Relaxed crystal structures

Bi4ThO12 (P-31m), relaxed in r2SCAN+rVV10:
{"group": "P-31m", "cell": {"a": 5.566, "c": 9.758}, "sites": [["Th", "1a", 0, 0, 0], ["Bi", "4h", "1/3", "2/3", 0.262], ["O", "6k", 0.3547, 0, 0.1317], ["O", "6k", 0.6393, 0, 0.3652]]}

ThO2 (P42/mnm), relaxed in r2SCAN+rVV10:
{"group": "P4_2/mnm", "cell": {"a": 5.239, "c": 3.749}, "sites": [["Th", "2a", 0, 0, 0], ["O", "4f", 0.3123, 0.3123, 0]]}

BiMnO5 (C2/c), relaxed in r2SCAN+rVV10:
{"group": "C2/c", "cell": {"a": 7.312, "b": 13.796, "c": 4.307, "beta": 113.52}, "sites": [["Bi", "4e", 0, 0.1005, 0.25], ["Mn", "4e", 0, 0.3564, 0.25], ["O", "4e", 0, 0.9469, 0.25], ["O", "8f", 0.1304, 0.2871, 0.1262], ["O", "8f", 0.1504, 0.422, 0.5572]]}

NaBiO3 (C2/m), relaxed in r2SCAN+rVV10:
{"group": "C2/m", "cell": {"a": 5.559, "b": 9.794, "c": 11.573, "beta": 109.89}, "sites": [["Na", "4g", 0, 0.3566, 0], ["Na", "4i", 0.6889, 0, 0.4305], ["Bi", "8j", 0.5506, 0.3345, 0.2488], ["O", "4i", 0.8419, 0, 0.1429], ["O", "8j", 0.2775, 0.1952, 0.1363], ["O", "4i", 0.2485, 0, 0.3591], ["O", "8j", 0.8154, 0.1909, 0.356]]}

LaBi3O9 (P-31m), relaxed in r2SCAN+rVV10:
{"group": "P-31m", "cell": {"a": 5.569, "c": 14.935}, "sites": [["La", "2e", 0, 0, 0.1884], ["Bi", "2c", "1/3", "2/3", 0], ["Bi", "4h", "1/3", "2/3", 0.3473], ["O", "6k", 0.3609, 0, 0.076], ["O", "6k", 0.6225, 0, 0.2596], ["O", "6k", 0.351, 0, 0.413]]}

Bi2Cr3O12 (C2/c), relaxed in r2SCAN+rVV10:
{"group": "C2/c", "cell": {"a": 7.44, "b": 11.674, "c": 11.128, "beta": 112.85}, "sites": [["Bi", "8f", 0.3324, 0.3854, 0.4055], ["Cr", "4e", 0, 0.1187, 0.25], ["Cr", "8f", 0.1353, 0.3969, 0.0283], ["O", "8f", 0.1706, 0.0389, 0.2376], ["O", "8f", 0.1016, 0.1967, 0.3849], ["O", "8f", 0.2399, 0.3256, 0.161], ["O", "8f", 0.3562, 0.4456, 0.0124], ["O", "8f", 0.056, 0.4547, 0.4303], ["O", "8f", 0.0306, 0.3065, 0.9164]]}

Bi2Cr3O12 (C2/c), relaxed in r2SCAN+rVV10:
{"group": "C2/c", "cell": {"a": 7.095, "b": 11.789, "c": 11.285, "beta": 108.19}, "sites": [["Bi", "8f", 0.3328, 0.3795, 0.4107], ["Cr", "4e", 0, 0.1182, 0.25], ["Cr", "8f", 0.1664, 0.3724, 0.078], ["O", "8f", 0.1613, 0.039, 0.2136], ["O", "8f", 0.1211, 0.1949, 0.3744], ["O", "8f", 0.2867, 0.305, 0.206], ["O", "8f", 0.3397, 0.4496, 0.0346], ["O", "8f", 1.0025, 0.4477, 0.388], ["O", "8f", 0.0526, 0.2862, 0.9675]]}
